Relaxed surfaces of YCu6Pd4Au2 (Immm)

Miller indices refer to the conventional cell with roughly a = 5.0 Å, b = 8.6 Å, c = 8.8 Å. A slab's termination, or an adsorbate's site, needn't be the most stable one. Unless it was free, the lattice is the bulk crystal's, which may come from another functional.

A (001) slab (6 Au, 18 Cu, 12 Pd and 3 Y atoms), relaxed in r2SCAN with the first 13 atoms held:
39
Lattice="5.011 0 0 0 8.5445 0 0 0 27.2434" pbc="T T F"
Au 2.505 4.272 12.087
Cu 2.505 0 12.817
Cu 1.253 2.136 12.937
Cu 3.758 2.136 12.937
Cu 1.253 6.408 12.937
Cu 3.758 6.408 12.937
Cu 0 4.272 13.057
Au 0 0 13.787
Pd 2.505 1.361 15.156
Pd 0 2.682 15.156
Y 2.505 4.272 15.156
Pd 0 5.862 15.156
Pd 2.505 7.183 15.156
Au 0 0 7.799
Cu 1.238 2.13 8.52
Cu 3.773 2.13 8.52
Cu 0 4.272 8.54
Cu 1.238 6.415 8.52
Cu 3.773 6.415 8.52
Cu 2.505 0 8.618
Au 2.505 4.272 9.255
Y 0 0 10.717
Pd 2.505 1.595 10.718
Pd 2.505 6.949 10.718
Pd 0 2.903 10.76
Pd 0 5.641 10.76
Au 0 0 16.504
Cu 0 4.272 17.248
Cu 1.277 2.169 17.367
Cu 3.734 2.169 17.367
Cu 1.277 6.375 17.367
Cu 3.734 6.375 17.367
Cu 2.505 0 17.456
Au 2.505 4.272 18.609
Y 0 0 19.438
Pd 2.505 1.52 19.547
Pd 0 2.875 19.468
Pd 0 5.669 19.468
Pd 2.505 7.025 19.547

A (011) slab (4 Au, 12 Cu, 8 Pd and 2 Y atoms), relaxed in r2SCAN with the first 10 atoms held:
26
Lattice="5.011 0 0 2.5055 6.1598 0 0 0 26.6613" pbc="T T F"
Pd 2.505 4.823 11.873
Cu 5.011 1.278 12.183
Pd 5.011 3.907 12.825
Au 2.505 1.977 12.856
Cu 3.758 6.043 13.805
Cu 6.264 6.043 13.805
Pd 5.011 2.019 14.786
Au 2.505 3.949 14.755
Cu 5.011 4.648 15.428
Pd 2.505 1.103 15.738
Cu 3.812 5.835 7.829
Cu 6.21 5.835 7.829
Au 5.011 3.606 8.539
Pd 2.505 1.87 8.652
Cu 2.505 4.415 9.268
Pd 5.011 0.91 9.587
Cu 1.253 2.858 10.736
Cu 3.758 2.858 10.736
Y 5.011 5.91 10.674
Y 5.011 0.022 16.933
Cu 1.255 3.077 16.858
Cu 3.756 3.077 16.858
Pd 5.011 5.111 18.006
Cu 2.505 1.476 18.363
Pd 2.505 3.985 18.883
Au 5.011 2.399 18.981

A (110) slab (6 Au, 18 Cu, 12 Pd and 3 Y atoms), relaxed in r2SCAN with the first 13 atoms held:
39
Lattice="6.6498 0 0 0.7277 6.6099 0 0 0 26.9106" pbc="T T F"
Pd 5.412 4.849 11.972
Pd 1.87 1.676 12.088
Cu 4.305 0.717 12.777
Cu 6.07 2.459 12.777
Cu 1.184 4.201 12.777
Cu 3.109 5.764 12.777
Pd 3.619 3.243 13.465
Pd 0.078 0.069 13.581
Au 2.714 0.594 14.938
Cu 5.126 1.613 14.938
Au 0.887 2.633 14.938
Cu 2.165 4.918 14.938
Y 5.489 4.918 14.938
Pd 0.014 0.013 7.936
Pd 3.691 3.307 8.166
Cu 4.274 0.801 8.459
Cu 6.125 2.453 8.457
Cu 1.264 4.16 8.459
Cu 3.109 5.819 8.457
Pd 5.535 4.959 9.1
Pd 1.864 1.67 9.179
Cu 7.009 3.284 10.599
Cu 4.032 6.608 10.599
Au 4.587 2.272 10.652
Au 2.76 4.31 10.652
Y 7.372 6.605 10.662
Pd 3.472 3.111 16.275
Pd 0.011 0.01 16.382
Cu 4.186 0.764 17.1
Cu 5.935 2.578 17.092
Cu 1.218 4.077 17.1
Cu 3.212 5.617 17.092
Pd 1.704 1.526 17.945
Pd 5.629 5.044 18.048
Y 3.626 3.248 19.042
Au 5.679 1.021 19.191
Au 1.636 5.533 19.191
Cu 6.995 3.249 19.29
Cu 3.995 6.598 19.29

A (101) slab (6 Au, 18 Cu, 12 Pd and 3 Y atoms), relaxed in r2SCAN with the first 15 atoms held:
39
Lattice="6.6498 0 0 -1.1603 6.5478 0 0 0 28.7492" pbc="T T F"
Au 2.714 3.3 12.013
Cu -0.704 6.165 12.372
Cu 1.437 1.583 13.522
Y 4.762 1.583 13.522
Pd -0.018 3.814 13.522
Cu 4.182 4.857 13.522
Pd 1.731 5.9 13.522
Cu 2.417 3.548 14.672
Au -1.001 6.414 15.031
Pd 2.796 1.156 15.704
Cu 0.493 2.374 15.704
Pd 4.839 3.593 15.704
Cu 3.238 5.648 15.704
Au 0.826 4.882 16.377
Cu 5.218 1.2 16.736
Au 4.354 1.925 7.832
Cu -0.558 3.252 9.102
Cu 2.19 6.53 9.102
Y 6.583 0.056 9.249
Pd 1.884 2.184 9.236
Pd 3.667 4.312 9.236
Cu 4.324 1.95 10.392
Au 0.929 4.796 10.474
Cu 2.376 0.734 11.327
Pd 0.103 2.018 11.334
Cu 5.181 4.081 11.327
Pd 3.521 6.094 11.334
Pd 0.976 0.95 17.897
Cu -0.454 3.164 17.885
Y 2.889 3.153 17.92
Pd 4.724 5.421 17.897
Cu 2.295 6.443 17.885
Cu 0.457 5.192 19.034
Au 5.116 1.286 19.456
Cu 2.517 0.724 19.962
Pd 0.955 2.838 20.004
Cu 5.216 3.943 19.962
Pd 2.862 5.113 20.004
Cu 3.363 2.755 20.822

A (010) slab (6 Au, 18 Cu, 12 Pd and 3 Y atoms), relaxed in r2SCAN with the first 13 atoms held:
39
Lattice="5.011 0 0 0 8.8748 0 0 0 26.7556" pbc="T T F"
Au 2.505 1.369 11.922
Cu 0 2.339 11.922
Y 2.505 4.437 11.922
Cu 0 6.536 11.922
Au 2.505 7.506 11.922
Pd 0 0 13.283
Pd 0 4.437 13.512
Cu 1.253 2.219 14.058
Cu 3.758 2.219 14.058
Cu 1.253 6.656 14.058
Cu 3.758 6.656 14.058
Pd 2.505 0 14.604
Pd 2.505 4.437 14.833
Cu 2.505 2.089 7.647
Cu 2.505 6.786 7.647
Au 0 3.014 7.67
Au 0 5.861 7.67
Y 0 0 7.84
Pd 2.505 4.437 8.781
Pd 2.505 0 9.226
Cu 1.267 2.239 9.785
Cu 3.744 2.239 9.785
Cu 1.267 6.636 9.785
Cu 3.744 6.636 9.785
Pd 0 4.437 10.347
Pd 0 0 10.578
Y 0 0 16.182
Cu 2.505 2.112 16.216
Au 0 3.06 16.165
Au 0 5.815 16.165
Cu 2.505 6.763 16.216
Pd 2.505 4.437 17.603
Pd 2.505 0 17.793
Cu 1.253 2.193 18.348
Cu 3.758 2.193 18.348
Cu 1.253 6.682 18.348
Cu 3.758 6.682 18.348
Pd 0 4.437 18.589
Pd 0 0 18.91

A (013) slab (16 Au, 48 Cu, 32 Pd and 8 Y atoms), relaxed in r2SCAN:
104
Lattice="5.011 0 0 0 27.1263 0 0 0 26.4819" pbc="T T F"
Cu 1.242 5.368 7.751
Cu 3.769 5.368 7.751
Cu 0 3.302 8.313
Pd 0 10.954 8.299
Pd 2.505 24.318 8.259
Cu 2.505 16.938 8.504
Pd 2.505 9.653 8.606
Pd 0 23.036 8.603
Au 0 25.963 8.821
Au 2.505 3.401 8.889
Au 2.505 12.568 8.931
Cu 1.204 1.163 8.981
Cu 3.807 1.163 8.981
Y 0 8.191 9.105
Cu 1.283 14.89 9.15
Cu 3.728 14.89 9.15
Au 0 17.196 9.133
Y 2.505 21.606 9.195
Pd 2.505 6.748 9.462
Pd 0 20.059 9.583
Cu 2.505 26.387 9.808
Cu 0 12.949 9.916
Pd 0 5.4 9.981
Pd 2.505 18.915 10.072
Cu 1.256 10.872 10.516
Cu 3.755 10.872 10.516
Cu 1.246 24.328 10.471
Cu 3.765 24.328 10.471
Pd 0 2.739 10.827
Pd 2.505 16.349 11.033
Cu 0 22.266 11.049
Cu 2.505 8.807 11.051
Pd 2.505 1.477 11.212
Pd 0 15.064 11.423
Au 2.505 4.456 11.532
Y 0 27.108 11.745
Cu 1.27 6.779 11.787
Cu 3.741 6.779 11.787
Au 0 17.993 11.78
Y 2.505 13.591 11.911
Cu 1.239 20.302 11.878
Cu 3.772 20.302 11.878
Au 0 9.066 11.96
Au 2.505 22.589 11.981
Pd 2.505 25.617 12.335
Pd 0 12.097 12.429
Cu 0 4.796 12.559
Cu 2.505 18.362 12.75
Pd 2.505 10.833 12.837
Pd 0 24.372 12.785
Cu 1.259 2.75 13.127
Cu 3.752 2.75 13.127
Cu 1.259 16.302 13.355
Cu 3.752 16.302 13.355
Pd 2.505 8.219 13.645
Cu 2.505 0.69 13.732
Pd 0 21.807 13.696
Cu 0 14.256 13.923
Pd 0 6.955 14.053
Pd 2.505 20.561 14.147
Au 0 9.986 14.522
Au 2.505 23.59 14.501
Y 2.505 5.461 14.571
Cu 1.239 25.876 14.604
Cu 3.772 25.876 14.604
Au 0 1.059 14.702
Cu 1.27 12.273 14.695
Cu 3.741 12.273 14.695
Y 0 19.07 14.737
Au 2.505 14.597 14.949
Pd 0 3.988 15.059
Pd 2.505 17.575 15.27
Pd 2.505 2.703 15.448
Cu 2.505 10.245 15.431
Cu 0 23.912 15.432
Pd 0 16.313 15.655
Cu 1.256 8.18 15.966
Cu 3.755 8.18 15.966
Cu 1.246 21.85 16.011
Cu 3.765 21.85 16.011
Pd 2.505 0.137 16.41
Pd 0 13.652 16.501
Cu 0 6.103 16.566
Cu 2.505 19.792 16.674
Pd 0 26.119 16.899
Pd 2.505 12.304 17.02
Au 0 1.856 17.349
Cu 1.283 4.162 17.332
Cu 3.728 4.162 17.332
Y 2.505 24.572 17.287
Y 0 10.861 17.377
Cu 1.204 17.889 17.501
Cu 3.807 17.889 17.501
Au 2.505 6.484 17.551
Au 2.505 15.651 17.593
Au 0 20.215 17.661
Pd 2.505 9.399 17.876
Pd 0 23.142 17.879
Cu 2.505 2.114 17.978
Pd 0 8.098 18.183
Cu 0 15.75 18.169
Pd 2.505 21.86 18.223
Cu 1.242 13.684 18.731
Cu 3.769 13.684 18.731
